Relaxed structures from a DFT study of interstitial O at the coincidence interface of RuAl(110) with Ti(0001)

They can include metastable forms and reference structures, such as a clean host or a free molecule. Learned potentials proposed many of the starting structures, and made any amorphous part.

A periodic cell (Al60ORu60Ti72), relaxed in r2SCAN with the first 38 atoms held:
193
Lattice="8.9482 4.2182 0 -2.9827 12.6547 0 -0.1492 -0.9537 22.2344" pbc="T T T"
Ti 2.856 1.254 19.24
Ti 2.778 13.701 19.25
Ti -0.05 1.439 19.283
Ti -1.22 3.969 19.327
Ti 4.975 8.47 19.323
Ti 6.72 10.925 19.283
Ti 3.974 11.203 19.319
Ti 5.659 13.474 19.33
Ti 6.041 5.853 19.366
Ti 3.259 6.085 19.406
Ti 0.498 6.358 19.377
Ti 2.273 8.807 19.404
Ti -0.477 9.043 19.405
Ti 7.348 3.346 19.546
Ti 4.458 3.516 19.536
Ti 1.592 3.727 19.467
Ti 1.17 11.446 19.471
Ti -1.696 11.624 19.53
Ru 5.856 7.551 21.419
Ru 5.816 11.782 21.43
Ru -0.094 3.385 21.458
Ru 2.894 3.369 21.535
Ru -0.136 7.584 21.454
Ru 2.866 7.565 21.456
Ru -0.166 11.747 21.544
Ru 2.815 11.728 21.479
Ru -0.139 -0.886 21.566
Ru 5.859 3.344 21.566
Al 1.38 1.241 21.705
Al 4.337 1.221 21.696
Al -1.605 5.46 21.748
Al 4.301 13.88 21.736
Al 4.407 5.44 21.793
Al 7.379 5.45 21.752
Al 1.424 5.458 21.792
Al -1.681 9.682 21.786
Al 1.304 9.677 21.804
Al 4.324 9.673 21.759
Ru 0.038 2.197 1.52
Ru 3.006 2.187 1.504
Al 1.524 4.3 1.51
Al 4.505 4.294 1.534
Al 7.479 4.295 1.539
Ru 0.026 6.406 1.538
Ru 6.012 6.412 1.546
Al -1.483 8.51 1.491
Al 1.511 8.514 1.499
Al 4.509 8.517 1.491
Al 7.495 8.52 1.488
Ru 5.989 10.621 1.531
Al -1.479 12.733 1.534
Al 1.503 12.728 1.511
Al 4.483 12.726 1.488
Ru 2.989 14.831 1.513
Ru 5.962 14.831 1.539
Ru 3.024 6.408 1.559
Ru 0 10.619 1.562
Ru 3.001 10.62 1.552
Ru 0.019 0.074 3.624
Al 1.52 2.187 3.644
Al 4.494 2.185 3.642
Ru 0.031 4.301 3.615
Ru 3.008 4.296 3.625
Ru 5.99 4.294 3.626
Ru 0.018 8.511 3.608
Ru 3.01 8.515 3.607
Ru 6 8.519 3.608
Ru 0.018 12.727 3.62
Ru 3.001 12.726 3.611
Ru 5.981 12.726 3.606
Al -1.466 6.406 3.664
Al 1.517 6.408 3.666
Al 4.51 6.407 3.667
Al 7.494 6.408 3.657
Al -1.484 10.618 3.67
Al 1.508 10.618 3.673
Al 4.5 10.619 3.668
Al 4.485 14.837 3.654
Ru 3.008 2.194 5.746
Al 1.518 4.302 5.728
Al 4.509 4.301 5.729
Al 7.475 4.3 5.729
Al -1.473 8.518 5.71
Al 1.515 8.52 5.71
Al 4.506 8.52 5.702
Al 7.502 8.522 5.72
Al -1.479 12.732 5.718
Al 1.504 12.731 5.708
Al 4.493 12.732 5.704
Ru 0.029 2.193 5.752
Ru 0.03 6.421 5.771
Ru 3.012 6.41 5.764
Ru 5.997 6.415 5.759
Ru 0.015 10.618 5.774
Ru 3.005 10.623 5.772
Ru 5.995 10.627 5.774
Ru 3.004 14.843 5.752
Ru 5.98 14.842 5.764
Al 1.514 2.199 7.835
Al 4.496 2.191 7.843
Ru 3.035 4.301 7.849
Al 7.496 6.416 7.845
Ru 3.021 8.518 7.817
Ru 5.999 8.521 7.822
Ru 0 12.738 7.825
Ru 2.992 12.73 7.815
Ru 5.979 12.734 7.826
Ru 0.008 0.076 7.852
Ru 0.048 4.317 7.86
Ru 5.997 4.301 7.871
Al -1.452 6.404 7.895
Al 1.542 6.408 7.886
Al 4.515 6.407 7.871
Ru 0.019 8.518 7.856
Al -1.485 10.629 7.889
Al 1.502 10.631 7.888
Al 4.499 10.625 7.892
Al 4.487 14.843 7.867
Al -1.527 8.531 9.843
Al 1.574 8.532 9.798
Al 4.544 8.508 9.835
Al 7.527 8.495 9.829
Al 4.437 12.73 9.817
Al 1.476 12.765 9.81
Al 1.583 4.284 9.866
Al 4.524 4.296 9.909
Al 7.473 4.295 9.908
Al -1.529 12.757 9.856
Ru 2.994 2.182 10.05
Ru 0.041 2.202 10.06
Ru 0.073 6.326 10.11
Ru 3.08 6.406 10.122
Ru 6.04 6.438 10.081
Ru 2.977 14.821 10.081
Ru 2.985 10.616 10.176
Ru 6.004 10.603 10.181
Ru -0.015 10.73 10.197
Ru 5.946 14.81 10.151
O 0.619 7.952 11.374
Ti 4.405 2.028 12.077
Ti 1.512 2.192 12.079
Ti 7.585 6.569 12.105
Ti 4.734 6.76 12.147
Ti 6.366 9.151 12.225
Ti 5.399 11.882 12.224
Ti 2.62 12.118 12.211
Ti -0.168 12.346 12.237
Ti 4.289 14.471 12.157
Ti -0.037 -0.111 12.335
Ti 0.232 4.711 12.271
Ti 1.974 6.981 12.345
Ti 3.659 9.45 12.276
Ti 0.887 9.703 12.258
Ti -1.854 10.044 12.302
Ti 6.008 4.286 12.375
Ti 3.123 4.471 12.361
Ti -0.872 7.305 12.452
Ti 2.897 1.295 14.51
Ti 0.053 1.518 14.53
Ti 5.561 13.439 14.543
Ti 2.736 13.708 14.506
Ti 7.405 3.369 14.635
Ti 4.543 3.574 14.649
Ti 1.681 3.803 14.614
Ti -1.144 4.04 14.575
Ti 6.18 5.938 14.561
Ti 3.389 6.121 14.631
Ti 0.559 6.343 14.645
Ti 5.001 8.437 14.602
Ti 2.192 8.699 14.617
Ti -0.594 8.994 14.646
Ti 6.618 10.791 14.635
Ti 3.874 11.103 14.573
Ti 1.092 11.341 14.597
Ti -1.71 11.61 14.649
Ti 4.331 1.959 16.984
Ti 1.47 2.175 16.985
Ti 7.586 6.614 16.986
Ti 4.795 6.851 17.03
Ti -0.789 7.382 17.031
Ti 6.468 9.24 17.028
Ti 3.68 9.507 17.006
Ti 0.89 9.745 17.041
Ti -1.923 9.957 17.048
Ti 5.329 11.854 16.983
Ti 2.507 12.056 17.016
Ti 4.203 14.395 16.999
Ti -0.136 -0.186 17.099
Ti 5.976 4.253 17.115
Ti 3.143 4.49 17.122
Ti 0.337 4.756 17.076
Ti 2.011 7.13 17.064
Ti -0.291 12.253 17.064

A periodic cell (Al60ORu60Ti72), relaxed in r2SCAN with the first 38 atoms held:
193
Lattice="8.9482 4.2182 0 -2.9827 12.6547 0 -0.1492 -0.9537 22.2344" pbc="T T T"
Ti 2.856 1.254 19.24
Ti 2.778 13.701 19.25
Ti -0.05 1.439 19.283
Ti -1.22 3.969 19.327
Ti 4.975 8.47 19.323
Ti 6.72 10.925 19.283
Ti 3.974 11.203 19.319
Ti 5.659 13.474 19.33
Ti 6.041 5.853 19.366
Ti 3.259 6.085 19.406
Ti 0.498 6.358 19.377
Ti 2.273 8.807 19.404
Ti -0.477 9.043 19.405
Ti 7.348 3.346 19.546
Ti 4.458 3.516 19.536
Ti 1.592 3.727 19.467
Ti 1.17 11.446 19.471
Ti -1.696 11.624 19.53
Ru 5.856 7.551 21.419
Ru 5.816 11.782 21.43
Ru -0.094 3.385 21.458
Ru 2.894 3.369 21.535
Ru -0.136 7.584 21.454
Ru 2.866 7.565 21.456
Ru -0.166 11.747 21.544
Ru 2.815 11.728 21.479
Ru -0.139 -0.886 21.566
Ru 5.859 3.344 21.566
Al 1.38 1.241 21.705
Al 4.337 1.221 21.696
Al -1.605 5.46 21.748
Al 4.301 13.88 21.736
Al 4.407 5.44 21.793
Al 7.379 5.45 21.752
Al 1.424 5.458 21.792
Al -1.681 9.682 21.786
Al 1.304 9.677 21.804
Al 4.324 9.673 21.759
Ru 0.032 2.184 1.521
Ru 3 2.174 1.503
Al 1.518 4.288 1.509
Al 4.499 4.282 1.533
Al 7.472 4.282 1.541
Ru 0.019 6.392 1.539
Ru 6.006 6.4 1.546
Al -1.49 8.498 1.491
Al 1.505 8.502 1.499
Al 4.498 8.505 1.49
Al 7.487 8.508 1.487
Ru 5.982 10.608 1.531
Al -1.485 12.721 1.534
Al 1.497 12.717 1.512
Al 4.474 12.714 1.489
Ru 2.984 14.819 1.513
Ru 5.956 14.818 1.538
Ru 3.018 6.394 1.559
Ru -0.006 10.605 1.56
Ru 2.995 10.607 1.551
Ru 0.009 0.053 3.624
Al 1.509 2.163 3.644
Al 4.48 2.16 3.642
Ru 0.017 4.275 3.613
Ru 2.997 4.275 3.622
Ru 5.977 4.27 3.629
Ru 0.005 8.486 3.606
Ru 2.995 8.49 3.608
Ru 5.983 8.495 3.604
Ru 0.006 12.702 3.619
Ru 2.986 12.701 3.614
Ru 5.966 12.702 3.605
Al -1.479 6.38 3.665
Al 1.503 6.382 3.668
Al 4.497 6.383 3.667
Al 7.479 6.383 3.658
Al -1.496 10.594 3.666
Al 1.495 10.593 3.672
Al 4.483 10.595 3.667
Al 4.473 14.814 3.652
Ru 2.989 2.154 5.747
Al 1.513 4.268 5.721
Al 4.481 4.265 5.731
Al 7.468 4.265 5.729
Al -1.495 8.481 5.702
Al 1.492 8.483 5.708
Al 4.486 8.485 5.709
Al 7.466 8.486 5.705
Al -1.498 12.7 5.723
Al 1.487 12.696 5.712
Al 4.469 12.697 5.708
Ru 2.985 14.811 5.749
Ru 0.009 2.161 5.752
Ru 0.007 6.376 5.774
Ru 2.994 6.385 5.766
Ru 5.976 6.375 5.76
Ru -0.004 10.588 5.769
Ru 2.983 10.582 5.774
Ru 5.97 10.592 5.771
Ru 5.964 14.806 5.759
Al 1.499 2.149 7.834
Al 4.47 2.151 7.836
Ru 0.008 4.259 7.823
Ru -0.016 8.474 7.827
Ru 2.979 8.471 7.846
Ru 5.977 8.476 7.823
Ru -0.022 12.685 7.838
Ru 2.96 12.691 7.822
Ru 5.955 12.686 7.823
Ru -0.005 0.034 7.867
Ru 3.001 4.265 7.857
Ru 5.986 4.253 7.855
Al -1.489 6.361 7.897
Al 1.505 6.357 7.886
Al 4.495 6.359 7.876
Al 7.466 6.363 7.858
Al -1.508 10.58 7.881
Al 1.475 10.583 7.89
Al 4.465 10.584 7.888
Al 4.469 14.797 7.856
Al 1.522 4.213 9.834
Al -1.545 8.45 9.839
Al 1.438 8.486 9.825
Al 4.511 8.464 9.808
Al 7.506 8.454 9.831
Al 1.422 12.704 9.832
Al 4.428 12.7 9.81
Al 4.524 4.229 9.879
Al 7.46 4.238 9.913
Al -1.523 12.682 9.884
Ru 2.978 2.138 10.051
Ru 0.029 2.155 10.061
Ru 3.012 6.255 10.079
Ru 6.017 6.368 10.099
Ru 2.953 14.773 10.061
Ru 5.929 14.757 10.117
Ru 0.027 6.336 10.191
Ru 5.939 10.541 10.178
Ru -0.044 10.563 10.183
Ru 2.945 10.655 10.187
O 3.483 7.832 11.378
Ti 4.412 2.063 12.079
Ti 1.539 2.217 12.092
Ti 7.621 6.606 12.098
Ti 4.323 14.531 12.104
Ti 0.295 4.776 12.244
Ti -1.779 10.077 12.223
Ti 5.48 11.962 12.22
Ti 2.692 12.2 12.213
Ti 3.118 4.567 12.289
Ti 4.835 6.816 12.304
Ti -0.726 7.431 12.274
Ti 6.502 9.263 12.265
Ti 3.738 9.555 12.275
Ti 1.002 9.858 12.331
Ti -0.125 12.393 12.291
Ti -0.029 -0.084 12.362
Ti 6.034 4.315 12.376
Ti 1.991 7.143 12.433
Ti 2.924 1.337 14.518
Ti 0.098 1.551 14.537
Ti 5.599 13.524 14.527
Ti 2.784 13.776 14.506
Ti 4.546 3.637 14.622
Ti 1.723 3.857 14.597
Ti -1.089 4.044 14.586
Ti 6.249 5.953 14.604
Ti 3.409 6.169 14.635
Ti 5.052 8.511 14.61
Ti -0.538 9.012 14.58
Ti 6.719 10.897 14.584
Ti 3.937 11.169 14.582
Ti 1.145 11.421 14.622
Ti -1.651 11.623 14.63
Ti 7.417 3.398 14.652
Ti 0.543 6.384 14.664
Ti 2.249 8.782 14.675
Ti 4.349 1.981 16.974
Ti 1.484 2.205 16.987
Ti 7.601 6.627 17.003
Ti 4.817 6.884 17.035
Ti -0.766 7.416 17.017
Ti 6.501 9.275 17.019
Ti 3.703 9.538 17.013
Ti -1.903 9.972 17.033
Ti 5.348 11.873 16.981
Ti 2.529 12.075 17.018
Ti 4.22 14.407 17.003
Ti -0.12 -0.172 17.094
Ti 5.982 4.267 17.122
Ti 3.16 4.511 17.111
Ti 0.354 4.775 17.077
Ti 2.022 7.145 17.076
Ti 0.895 9.771 17.055
Ti -0.283 12.277 17.071

A slab (Al60ORu60Ti72, net moment 20.2 μB), relaxed in r2SCAN with the first 38 atoms held:
193
Lattice="8.9482 4.2182 0 -2.9827 12.6547 0 0 0 32.91" pbc="T T F"
Ti -0.05 1.439 13.501
Ti 7.728 8.187 13.545
Ti 4.975 8.47 13.54
Ti 6.72 10.925 13.5
Ti 3.974 11.203 13.536
Ti 5.659 13.474 13.548
Ti 2.778 13.701 13.467
Ti -0.127 13.909 13.457
Ti 6.041 5.853 13.583
Ti 3.259 6.085 13.623
Ti 0.498 6.358 13.594
Ti 2.273 8.807 13.621
Ti -0.477 9.043 13.622
Ti 1.592 3.727 13.684
Ti 1.17 11.446 13.688
Ti -1.696 11.624 13.747
Ti 4.458 3.516 13.753
Ti 4.365 16.001 13.763
Ru 5.856 7.551 15.637
Ru 5.816 11.782 15.647
Ru -0.094 3.385 15.675
Ru -0.136 7.584 15.672
Ru 2.866 7.565 15.673
Ru 2.815 11.728 15.696
Ru 5.859 3.344 15.783
Ru 2.894 3.369 15.753
Ru -0.166 11.747 15.761
Ru 5.826 15.987 15.783
Al 1.38 1.241 15.922
Al 1.354 13.876 15.913
Al 4.407 5.44 16.011
Al 7.379 5.45 15.969
Al 1.424 5.458 16.01
Al -1.681 9.682 16.003
Al 1.304 9.677 16.021
Al 4.324 9.673 15.977
Al 7.343 9.678 15.965
Al 4.301 13.88 15.953
O 4.011 12.752 5.345
Ti 5.352 11.802 6.338
Ti 2.529 12.06 6.354
Ti 4.184 14.377 6.354
Ti 1.5 2.212 6.52
Ti 0.364 4.78 6.547
Ti 7.644 6.647 6.513
Ti 4.844 6.865 6.541
Ti 2.014 7.12 6.547
Ti -0.78 7.384 6.542
Ti 6.485 9.21 6.536
Ti 0.913 9.694 6.548
Ti 4.291 2.022 6.627
Ti 5.988 4.282 6.57
Ti 3.18 4.558 6.56
Ti 3.681 9.393 6.614
Ti -1.874 9.971 6.595
Ti -0.298 12.307 6.557
Ti 5.842 16.7 6.583
Ti 6.688 10.853 8.72
Ti 3.895 11.11 8.687
Ti 1.099 11.325 8.74
Ti 5.543 13.412 8.68
Ti 2.759 13.65 8.693
Ti 0.062 1.472 8.766
Ti 1.747 3.803 8.796
Ti 6.216 5.91 8.776
Ti 3.381 6.172 8.791
Ti 0.567 6.377 8.789
Ti 7.876 8.254 8.779
Ti 5.072 8.475 8.82
Ti 2.219 8.716 8.843
Ti -0.555 8.977 8.814
Ti -0.12 13.891 8.801
Ti 4.373 15.957 8.779
Ti 4.544 3.622 8.86
Ti -1.73 11.553 8.851
Ti 1.461 2.197 11.226
Ti 7.574 6.633 11.23
Ti 4.791 6.861 11.245
Ti -0.785 7.39 11.227
Ti 6.488 9.27 11.244
Ti 3.683 9.52 11.239
Ti 5.324 11.848 11.154
Ti 2.505 12.054 11.196
Ti 4.211 14.388 11.191
Ti 1.362 14.633 11.231
Ti 5.985 4.259 11.326
Ti 3.151 4.507 11.326
Ti 0.351 4.772 11.293
Ti 2.004 7.141 11.273
Ti 0.884 9.753 11.271
Ti -1.928 9.939 11.265
Ti -0.298 12.246 11.281
Ti 5.826 16.687 11.305
Al 7.342 7.561 17.947
Ru -0.113 1.237 17.972
Al 1.373 3.341 17.967
Al 4.356 3.335 17.99
Ru -0.125 5.446 17.989
Ru 2.873 5.447 18.011
Ru 5.862 5.452 17.998
Al -1.633 7.552 17.954
Al 1.362 7.555 17.96
Al 4.356 7.559 17.951
Ru -0.149 9.66 18.012
Ru 2.851 9.663 18
Ru 5.839 9.664 17.98
Al -1.627 11.774 17.993
Al 1.355 11.77 17.971
Al 4.332 11.768 17.951
Ru -0.127 13.882 17.956
Ru 2.84 13.872 17.966
Ru 5.813 13.873 17.991
Al 4.347 15.99 17.998
Al 1.37 1.225 20.094
Ru -0.124 3.335 20.08
Ru 2.856 3.334 20.089
Ru 5.838 3.333 20.093
Al 1.364 5.445 20.11
Al 4.358 5.445 20.115
Al 7.341 5.445 20.106
Ru -0.132 7.551 20.078
Ru 2.858 7.552 20.077
Ru 5.844 7.555 20.074
Al -1.633 9.658 20.114
Al 1.36 9.658 20.114
Al 4.348 9.659 20.108
Al 7.329 9.663 20.105
Ru -0.129 11.769 20.09
Ru 2.851 11.768 20.084
Ru 5.83 11.768 20.078
Al 1.359 13.879 20.092
Al 4.334 13.877 20.103
Ru 5.837 15.988 20.093
Ru -0.124 1.225 22.212
Al 1.363 3.334 22.193
Al 4.346 3.334 22.197
Ru -0.128 5.443 22.215
Ru 2.856 5.444 22.216
Ru 5.842 5.444 22.215
Al -1.623 7.551 22.189
Al 1.363 7.551 22.187
Al 4.35 7.551 22.188
Al 7.331 7.552 22.19
Ru -0.13 9.658 22.217
Ru 2.855 9.659 22.216
Ru 5.838 9.66 22.215
Al -1.62 11.769 22.197
Al 1.363 11.768 22.195
Al 4.345 11.769 22.192
Ru -0.128 13.879 22.21
Ru 2.851 13.878 22.212
Ru 5.833 13.877 22.215
Al 4.346 15.987 22.199
Al 1.364 1.224 24.311
Ru -0.127 3.334 24.297
Ru 2.855 3.333 24.297
Ru 5.837 3.333 24.299
Al 1.364 5.442 24.315
Al 4.348 5.442 24.314
Al 7.331 5.442 24.313
Ru -0.129 7.55 24.293
Ru 2.855 7.551 24.293
Ru 5.839 7.551 24.295
Al -1.622 9.659 24.314
Al 1.362 9.658 24.315
Al 4.347 9.659 24.315
Al 7.329 9.66 24.315
Ru -0.129 11.768 24.298
Ru 2.853 11.767 24.297
Ru 5.836 11.767 24.296
Al 1.363 13.878 24.311
Al 4.344 13.877 24.313
Ru 5.837 15.987 24.299
Ru -0.126 1.223 26.408
Al 1.364 3.332 26.384
Al 4.346 3.332 26.385
Ru -0.128 5.441 26.409
Ru 2.856 5.441 26.409
Ru 5.839 5.441 26.409
Al -1.62 7.549 26.381
Al 1.363 7.549 26.379
Al 4.347 7.55 26.38
Al 7.33 7.55 26.382
Ru -0.129 9.657 26.409
Ru 2.855 9.657 26.409
Ru 5.838 9.658 26.41
Al -1.62 11.766 26.386
Al 1.363 11.766 26.384
Al 4.345 11.767 26.383
Ru -0.128 13.877 26.406
Ru 2.853 13.876 26.407
Ru 5.835 13.876 26.409
Al 4.346 15.986 26.386

A slab (Al60ORu60Ti72, net moment 20.5 μB), relaxed in r2SCAN with the first 38 atoms held:
193
Lattice="8.9482 4.2182 0 -2.9827 12.6547 0 0 0 32.91" pbc="T T F"
Ti -0.05 1.439 13.501
Ti 7.728 8.187 13.545
Ti 4.975 8.47 13.54
Ti 6.72 10.925 13.5
Ti 3.974 11.203 13.536
Ti 5.659 13.474 13.548
Ti 2.778 13.701 13.467
Ti -0.127 13.909 13.457
Ti 6.041 5.853 13.583
Ti 3.259 6.085 13.623
Ti 0.498 6.358 13.594
Ti 2.273 8.807 13.621
Ti -0.477 9.043 13.622
Ti 1.592 3.727 13.684
Ti 1.17 11.446 13.688
Ti -1.696 11.624 13.747
Ti 4.458 3.516 13.753
Ti 4.365 16.001 13.763
Ru 5.856 7.551 15.637
Ru 5.816 11.782 15.647
Ru -0.094 3.385 15.675
Ru -0.136 7.584 15.672
Ru 2.866 7.565 15.673
Ru 2.815 11.728 15.696
Ru 5.859 3.344 15.783
Ru 2.894 3.369 15.753
Ru -0.166 11.747 15.761
Ru 5.826 15.987 15.783
Al 1.38 1.241 15.922
Al 1.354 13.876 15.913
Al 4.407 5.44 16.011
Al 7.379 5.45 15.969
Al 1.424 5.458 16.01
Al -1.681 9.682 16.003
Al 1.304 9.677 16.021
Al 4.324 9.673 15.977
Al 7.343 9.678 15.965
Al 4.301 13.88 15.953
O 5.517 13.463 5.279
Ti 5.332 11.845 6.326
Ti 4.194 14.388 6.327
Ti -1.98 9.916 6.373
Ti 1.524 2.216 6.512
Ti 7.651 6.671 6.515
Ti 4.841 6.87 6.523
Ti 2.024 7.126 6.537
Ti 6.473 9.225 6.534
Ti 0.862 9.714 6.542
Ti -0.307 12.252 6.543
Ti 1.353 14.649 6.547
Ti 5.99 4.286 6.563
Ti 3.177 4.549 6.552
Ti 0.375 4.777 6.552
Ti -0.764 7.348 6.627
Ti 3.686 9.44 6.555
Ti 2.49 12.042 6.58
Ti 5.83 16.746 6.652
Ti 6.662 10.851 8.742
Ti 3.919 11.08 8.73
Ti 5.563 13.429 8.72
Ti 2.774 13.692 8.726
Ti -0.095 13.873 8.744
Ti 0.082 1.503 8.78
Ti 4.535 3.602 8.83
Ti 1.746 3.8 8.804
Ti 6.226 5.908 8.759
Ti 3.389 6.162 8.782
Ti 0.594 6.376 8.81
Ti 7.868 8.283 8.779
Ti 5.054 8.468 8.796
Ti 2.214 8.734 8.791
Ti -0.586 9.012 8.79
Ti 1.075 11.316 8.808
Ti -1.734 11.516 8.813
Ti 4.359 15.96 8.804
Ti 1.472 2.198 11.227
Ti 7.576 6.633 11.226
Ti 4.798 6.86 11.243
Ti -0.792 7.394 11.232
Ti 6.481 9.272 11.239
Ti 3.675 9.515 11.229
Ti -1.923 9.945 11.243
Ti 5.326 11.855 11.178
Ti 2.506 12.057 11.233
Ti 4.213 14.394 11.214
Ti 1.352 14.627 11.214
Ti 5.981 4.259 11.317
Ti 3.149 4.513 11.324
Ti 0.348 4.771 11.291
Ti 2.013 7.146 11.27
Ti 0.884 9.739 11.264
Ti -0.31 12.251 11.272
Ti 5.822 16.682 11.309
Al 7.341 7.562 17.947
Ru -0.113 1.238 17.973
Al 1.373 3.342 17.967
Al 4.356 3.336 17.99
Ru -0.125 5.447 17.989
Ru 2.873 5.449 18.011
Ru 5.862 5.453 17.998
Al -1.633 7.553 17.954
Al 1.362 7.556 17.96
Al 4.356 7.56 17.951
Ru -0.149 9.662 18.012
Ru 2.851 9.664 18
Ru 5.839 9.665 17.98
Al -1.627 11.775 17.993
Al 1.355 11.771 17.971
Al 4.332 11.769 17.95
Ru -0.127 13.884 17.956
Ru 2.84 13.873 17.966
Ru 5.813 13.875 17.991
Al 4.347 15.991 17.998
Al 1.37 1.228 20.094
Ru -0.124 3.338 20.08
Ru 2.856 3.336 20.089
Ru 5.839 3.335 20.093
Al 1.364 5.448 20.11
Al 4.358 5.448 20.115
Al 7.341 5.447 20.106
Ru -0.133 7.553 20.077
Ru 2.858 7.554 20.077
Ru 5.844 7.557 20.075
Al -1.633 9.66 20.114
Al 1.36 9.66 20.114
Al 4.348 9.661 20.108
Al 7.329 9.665 20.105
Ru -0.129 11.771 20.09
Ru 2.851 11.77 20.084
Ru 5.83 11.77 20.077
Al 1.359 13.881 20.092
Al 4.334 13.88 20.103
Ru 5.837 15.991 20.093
Ru -0.124 1.228 22.212
Al 1.363 3.337 22.193
Al 4.346 3.337 22.197
Ru -0.128 5.446 22.215
Ru 2.856 5.447 22.216
Ru 5.841 5.447 22.215
Al -1.623 7.555 22.189
Al 1.363 7.555 22.187
Al 4.35 7.555 22.188
Al 7.331 7.555 22.19
Ru -0.13 9.662 22.217
Ru 2.855 9.662 22.216
Ru 5.838 9.664 22.215
Al -1.62 11.772 22.197
Al 1.363 11.771 22.195
Al 4.345 11.772 22.192
Ru -0.128 13.882 22.21
Ru 2.851 13.881 22.212
Ru 5.833 13.88 22.215
Al 4.346 15.991 22.199
Al 1.364 1.228 24.311
Ru -0.127 3.338 24.297
Ru 2.855 3.337 24.297
Ru 5.837 3.337 24.299
Al 1.364 5.446 24.315
Al 4.348 5.446 24.314
Al 7.331 5.446 24.313
Ru -0.129 7.554 24.293
Ru 2.855 7.554 24.293
Ru 5.839 7.555 24.295
Al -1.622 9.662 24.314
Al 1.362 9.662 24.315
Al 4.346 9.663 24.315
Al 7.329 9.664 24.315
Ru -0.129 11.772 24.298
Ru 2.853 11.771 24.297
Ru 5.836 11.771 24.296
Al 1.363 13.882 24.311
Al 4.344 13.881 24.313
Ru 5.837 15.991 24.299
Ru -0.126 1.227 26.408
Al 1.364 3.337 26.384
Al 4.346 3.336 26.385
Ru -0.128 5.446 26.409
Ru 2.856 5.446 26.409
Ru 5.839 5.445 26.409
Al -1.62 7.554 26.381
Al 1.363 7.554 26.379
Al 4.347 7.554 26.38
Al 7.33 7.554 26.382
Ru -0.129 9.662 26.409
Ru 2.854 9.662 26.409
Ru 5.838 9.663 26.41
Al -1.62 11.771 26.386
Al 1.362 11.77 26.384
Al 4.345 11.771 26.383
Ru -0.128 13.881 26.406
Ru 2.853 13.88 26.407
Ru 5.835 13.88 26.409
Al 4.346 15.99 26.386
